Relaxed crystal structures

Sr3Be2O5 (P21/c), relaxed in HSE06:
{"group": "P2_1/c", "cell": {"a": 3.747, "b": 9.578, "c": 7.947, "beta": 100.22}, "sites": [["Sr", "2a", 0, 0, 0], ["Sr", "4e", 0.4172, 0.182, 0.6621], ["Be", "4e", 0.1327, 0.6066, 0.1442], ["O", "2c", 0, 0, 0.5], ["O", "4e", 0.0088, 0.7396, 0.6225], ["O", "4e", 0.418, 0.5596, 0.2981]]}

SrB2O3F2 (P31m), relaxed in HSE06:
{"group": "P31m", "cell": {"a": 4.466, "c": 4.635}, "sites": [["Sr", "1a", 0, 0, 0], ["B", "2b", "1/3", "2/3", 0.4851], ["F", "2b", "1/3", "2/3", 0.812], ["O", "3c", 0.3891, 0, 0.3976]]}

SrB2O3F2 (P21), relaxed in HSE06:
{"group": "P2_1", "cell": {"a": 4.373, "b": 4.198, "c": 8.726, "beta": 91.32}, "sites": [["Sr", "2a", 0.2649, 0.97, 0.1527], ["B", "2a", 0.1743, 1.0141, 0.6475], ["B", "2a", 0.6748, 0.9882, 0.4983], ["O", "2a", 0.8586, -0.0658, 0.6338], ["O", "2a", 0.2335, 0.3486, 0.6415], ["O", "2a", 0.6352, 0.3466, 0.4691], ["F", "2a", 0.7216, 0.4112, 0.2038], ["F", "2a", 0.7592, 0.9563, -0.002]]}

Sr3B4O6F6 (C2), relaxed in HSE06:
{"group": "I2", "cell": {"a": 4.333, "b": 4.178, "c": 23.296, "beta": 90.77}, "sites": [["Sr", "2a", 0, 0.46, 0], ["Sr", "4c", 0.5186, 0.9761, 0.1195], ["B", "4c", 0.4214, 0.0147, 0.3055], ["B", "4c", 0.9246, 0.9895, 0.2494], ["O", "4c", 0.1038, 0.9337, 0.3005], ["O", "4c", 0.4798, 0.3506, 0.3031], ["O", "4c", 0.8879, 0.3484, 0.2387], ["F", "4c", 0.9757, 0.4108, 0.1389], ["F", "4c", 0.0084, 0.9541, 0.0602], ["F", "4c", 0.5006, 0.4662, 0.0602]]}

SrB2O3F2 (P63cm), relaxed in HSE06:
{"group": "P6_3cm", "cell": {"a": 4.467, "c": 9.27}, "sites": [["Sr", "2a", 0, 0, 0], ["B", "4b", "1/3", "2/3", 0.2423], ["F", "4b", "1/3", "2/3", 0.4057], ["O", "6c", 0.3892, 0, 0.1986]]}

SrB2O3F2 (Pmn21), relaxed in HSE06:
{"group": "Pmn2_1", "cell": {"a": 7.022, "b": 5.847, "c": 4.333}, "sites": [["Sr", "2a", 0, 0.6018, 0.79], ["B", "4b", 0.1912, 0.1044, 0.9075], ["O", "2a", 0, 0.1881, 0.8898], ["O", "4b", 0.2624, 0.0838, 0.2161], ["F", "4b", 0.3029, 0.3249, 0.7904]]}
